Relaxed structures from a DFT study of the Ta-terminated rock-salt TaN(111) / MnP-type NiSi(010) junction

They can include metastable forms and reference structures, such as a clean host or a free molecule. Learned potentials proposed many of the starting structures, and made any amorphous part.

The stack (40 N, 42 Ni, 42 Si and 40 Ta atoms), relaxed in r2SCAN under constraints:
164
Lattice="5.4775 0 0 0 15.4389 0 0 0 35" pbc="T T F"
N 3.526 0 6.5
N 0.788 1.544 6.5
N 3.526 3.088 6.5
N 0.788 4.632 6.5
N 3.526 6.176 6.5
N 0.788 7.719 6.5
N 3.526 9.263 6.5
N 0.788 10.807 6.5
N 3.526 12.351 6.5
N 0.788 13.895 6.5
Ta 1.716 0 7.76
Ta 4.455 1.544 7.76
Ta 1.716 3.088 7.76
Ta 4.455 4.632 7.76
Ta 1.716 6.176 7.76
Ta 4.455 7.719 7.76
Ta 1.716 9.263 7.76
Ta 4.455 10.807 7.76
Ta 1.716 12.351 7.76
Ta 4.455 13.895 7.76
N 5.384 0 9.019
N 2.645 1.544 9.019
N 5.384 3.088 9.019
N 2.645 4.632 9.019
N 5.384 6.176 9.019
N 2.645 7.719 9.019
N 5.384 9.263 9.019
N 2.645 10.807 9.019
N 5.384 12.351 9.019
N 2.645 13.895 9.019
Ta 0.916 1.548 10.339
Ta 0.915 4.597 10.335
Ta 0.918 7.732 10.331
Ta 0.915 10.818 10.331
Ta 0.916 13.886 10.34
Ta 3.31 0.006 10.408
Ta 3.306 3.085 10.402
Ta 3.326 6.184 10.398
Ta 3.304 9.26 10.395
Ta 3.309 12.352 10.402
N 4.47 1.548 11.515
N 4.476 4.607 11.501
N 4.474 7.759 11.524
N 4.467 10.801 11.496
N 4.482 13.896 11.482
N 1.472 3.071 11.806
N 1.422 6.152 11.771
N 1.481 9.28 11.781
N 1.461 12.365 11.8
N 1.454 15.421 11.798
Ta 2.589 4.644 12.845
Ta 2.562 7.67 12.81
Ta 2.602 10.844 12.848
Ta 2.596 1.507 12.853
Ta 4.997 6.172 12.937
Ta 5.02 12.365 12.949
Ta 2.598 13.892 12.893
Ta 5.034 3.086 12.996
Ta 5.06 9.304 13.003
Ta 5.022 15.417 12.965
N 0.658 1.537 14.097
N 0.66 4.631 14.091
N 0.646 7.733 14.052
N 0.701 10.813 14.064
N 0.68 13.885 14.113
N 3.172 3.082 14.22
N 3.167 9.251 14.161
N 3.077 6.17 14.281
N 3.186 12.356 14.32
N 3.134 15.431 14.308
Ta 4.146 7.704 15.302
Ta 4.136 1.539 15.411
Ta 4.111 4.649 15.379
Ta 1.444 9.215 15.437
Ta 4.141 10.762 15.38
Ta 4.257 13.899 15.353
Ta 1.442 3.116 15.464
Ta 1.243 6.197 15.543
Ta 1.353 12.289 15.506
Ta 1.349 0.069 15.564
Ni 0.255 4.332 17.344
Ni 0.261 10.476 17.343
Si 0.175 1.976 17.486
Si 2.419 4.957 17.502
Ni 4.275 6.326 17.535
Si 0.33 8.021 17.475
Si 2.493 10.841 17.523
Ni 3.564 3.005 17.586
Ni 3.642 8.919 17.563
Si 5.432 12.995 17.617
Ni 3.331 14.086 17.648
Si 2.573 0.803 17.654
Ni 0.902 6.326 19.093
Si 3.034 7.264 19.171
Ni 1.548 9 19.183
Ni 1.555 3.732 19.337
Si 4.746 4.622 19.304
Si 4.803 9.876 19.342
Si 2.988 12.44 19.294
Ni 1.378 14.093 19.301
Si 4.696 15.011 19.266
Ni 0.881 1.13 19.409
Ni 0.808 11.609 19.409
Si 3.009 2.056 19.59
Si 0.321 7.945 20.843
Si 2.038 5.433 20.89
Ni 4.241 6.285 20.911
Ni 3.573 8.832 20.941
Si 2.075 0.184 21.046
Si 0.276 2.796 20.976
Ni 3.569 3.745 21.043
Si 2.056 10.53 20.968
Ni 4.211 11.424 21.003
Si 0.242 13.138 20.992
Ni 3.557 13.958 21.036
Ni 4.28 1.077 21.109
Ni 0.84 6.377 22.623
Si 3.02 7.224 22.63
Ni 1.499 8.91 22.627
Si 4.799 9.778 22.644
Ni 0.818 1.211 22.689
Si 2.972 2.089 22.695
Ni 1.507 3.815 22.655
Si 4.827 4.688 22.675
Ni 0.807 11.483 22.659
Si 2.982 12.347 22.683
Ni 1.511 14.052 22.684
Si 4.829 14.914 22.699
Si 2.064 0.245 24.339
Ni 4.246 1.121 24.339
Si 0.265 2.818 24.339
Ni 3.561 3.694 24.339
Si 2.064 5.391 24.339
Ni 4.246 6.267 24.339
Si 0.265 7.964 24.339
Ni 3.561 8.84 24.339
Si 2.064 10.538 24.339
Ni 4.246 11.413 24.339
Si 0.265 13.111 24.339
Ni 3.561 13.986 24.339
Ni 0.822 1.203 26.021
Si 3.004 2.078 26.021
Ni 1.507 3.776 26.021
Si 4.803 4.652 26.021
Ni 0.822 6.349 26.021
Si 3.004 7.225 26.021
Ni 1.507 8.922 26.021
Si 4.803 9.798 26.021
Ni 0.822 11.495 26.021
Si 3.004 12.371 26.021
Ni 1.507 14.069 26.021
Si 4.803 14.944 26.021
Si 2.064 0.245 27.703
Ni 4.246 1.121 27.703
Si 0.265 2.818 27.703
Ni 3.561 3.694 27.703
Si 2.064 5.391 27.703
Ni 4.246 6.267 27.703
Si 0.265 7.964 27.703
Ni 3.561 8.84 27.703
Si 2.064 10.538 27.703
Ni 4.246 11.413 27.703
Si 0.265 13.111 27.703
Ni 3.561 13.986 27.703

One of the parted halves (40 N and 40 Ta atoms), relaxed in r2SCAN with the first 30 atoms held:
80
Lattice="5.4775 0 0 0 15.4389 0 0 0 35" pbc="T T F"
N 3.526 0 6.5
N 0.788 1.544 6.5
N 3.526 3.088 6.5
N 0.788 4.632 6.5
N 3.526 6.176 6.5
N 0.788 7.719 6.5
N 3.526 9.263 6.5
N 0.788 10.807 6.5
N 3.526 12.351 6.5
N 0.788 13.895 6.5
Ta 1.716 0 7.76
Ta 4.455 1.544 7.76
Ta 1.716 3.088 7.76
Ta 4.455 4.632 7.76
Ta 1.716 6.176 7.76
Ta 4.455 7.719 7.76
Ta 1.716 9.263 7.76
Ta 4.455 10.807 7.76
Ta 1.716 12.351 7.76
Ta 4.455 13.895 7.76
N 5.384 0 9.019
N 2.645 1.544 9.019
N 5.384 3.088 9.019
N 2.645 4.632 9.019
N 5.384 6.176 9.019
N 2.645 7.719 9.019
N 5.384 9.263 9.019
N 2.645 10.807 9.019
N 5.384 12.351 9.019
N 2.645 13.895 9.019
Ta 3.661 -0.001 10.345
Ta 3.66 3.088 10.344
Ta 3.661 6.172 10.345
Ta 3.661 9.265 10.345
Ta 3.66 12.349 10.344
Ta 0.546 1.543 10.388
Ta 0.545 4.634 10.389
Ta 0.546 7.721 10.388
Ta 0.544 10.807 10.389
Ta 0.545 13.898 10.388
N 1.703 0 11.537
N 1.7 3.089 11.539
N 1.702 6.174 11.539
N 1.701 9.265 11.538
N 1.699 12.35 11.54
N 4.202 1.541 11.789
N 4.203 4.63 11.791
N 4.201 7.717 11.788
N 4.203 10.805 11.791
N 4.202 13.894 11.789
Ta 5.301 3.083 12.906
Ta 5.302 6.176 12.908
Ta 5.301 9.257 12.907
Ta 5.301 12.35 12.907
Ta 5.302 15.436 12.908
Ta 2.295 1.543 13.02
Ta 2.297 4.632 13.023
Ta 2.293 7.72 13.018
Ta 2.298 10.807 13.023
Ta 2.295 13.896 13.02
N 3.465 -0.001 14.065
N 3.462 3.087 14.066
N 3.463 6.175 14.065
N 3.463 9.262 14.065
N 3.462 12.351 14.067
N 0.385 1.541 14.297
N 0.386 4.629 14.292
N 0.385 7.717 14.3
N 0.386 10.805 14.291
N 0.385 13.892 14.297
Ta 1.413 -0.002 15.303
Ta 1.42 3.086 15.298
Ta 1.416 6.175 15.301
Ta 1.415 9.262 15.301
Ta 1.421 12.35 15.297
Ta 4.016 1.541 15.448
Ta 4.021 4.631 15.446
Ta 4.012 7.718 15.449
Ta 4.021 10.804 15.446
Ta 4.015 13.894 15.449

One of the parted halves (42 Ni and 42 Si atoms), relaxed in r2SCAN with the first 36 atoms held:
84
Lattice="5.4775 0 0 0 15.4389 0 0 0 35" pbc="T T F"
Si 2.13 0.281 24.436
Ni 4.312 1.157 24.436
Si 0.331 2.855 24.436
Ni 3.627 3.73 24.436
Si 2.13 5.428 24.436
Ni 4.312 6.303 24.436
Si 0.331 8.001 24.436
Ni 3.627 8.876 24.436
Si 2.13 10.574 24.436
Ni 4.312 11.449 24.436
Si 0.331 13.147 24.436
Ni 3.627 14.023 24.436
Ni 0.888 1.239 26.118
Si 3.07 2.115 26.118
Ni 1.573 3.812 26.118
Si 4.869 4.688 26.118
Ni 0.888 6.385 26.118
Si 3.07 7.261 26.118
Ni 1.573 8.959 26.118
Si 4.869 9.834 26.118
Ni 0.888 11.532 26.118
Si 3.07 12.407 26.118
Ni 1.573 14.105 26.118
Si 4.869 14.98 26.118
Si 2.13 0.281 27.8
Ni 4.312 1.157 27.8
Si 0.331 2.855 27.8
Ni 3.627 3.73 27.8
Si 2.13 5.428 27.8
Ni 4.312 6.303 27.8
Si 0.331 8.001 27.8
Ni 3.627 8.876 27.8
Si 2.13 10.574 27.8
Ni 4.312 11.449 27.8
Si 0.331 13.147 27.8
Ni 3.627 14.023 27.8
Si 2.202 0.308 17.786
Si 0.264 2.881 17.784
Si 2.201 5.452 17.787
Si 0.259 8.03 17.786
Si 2.197 10.602 17.783
Si 0.262 13.171 17.786
Ni 4.316 1.132 17.853
Ni 3.625 3.704 17.853
Ni 4.315 6.278 17.853
Ni 3.623 8.854 17.852
Ni 4.315 11.423 17.852
Ni 3.624 13.997 17.853
Ni 0.9 1.238 19.418
Si 3.072 2.131 19.401
Ni 1.562 3.81 19.419
Si 4.867 4.703 19.4
Ni 0.9 6.385 19.416
Si 3.071 7.279 19.399
Ni 1.561 8.958 19.418
Si 4.866 9.851 19.402
Ni 0.9 11.53 19.419
Si 3.071 12.422 19.399
Ni 1.562 14.103 19.417
Si 4.868 14.997 19.4
Si 2.141 0.285 21.076
Ni 4.313 1.156 21.107
Si 0.321 2.858 21.076
Ni 3.626 3.729 21.106
Si 2.14 5.432 21.075
Ni 4.312 6.303 21.105
Si 0.321 8.004 21.075
Ni 3.626 8.875 21.107
Si 2.141 10.578 21.077
Ni 4.313 11.449 21.107
Si 0.321 13.151 21.075
Ni 3.626 14.021 21.106
Ni 0.89 1.248 22.758
Si 3.06 2.114 22.768
Ni 1.57 3.821 22.757
Si 4.878 4.688 22.768
Ni 0.89 6.394 22.758
Si 3.06 7.259 22.768
Ni 1.571 8.967 22.758
Si 4.878 9.834 22.768
Ni 0.89 11.541 22.758
Si 3.06 12.406 22.768
Ni 1.571 14.114 22.758
Si 4.878 14.98 22.768
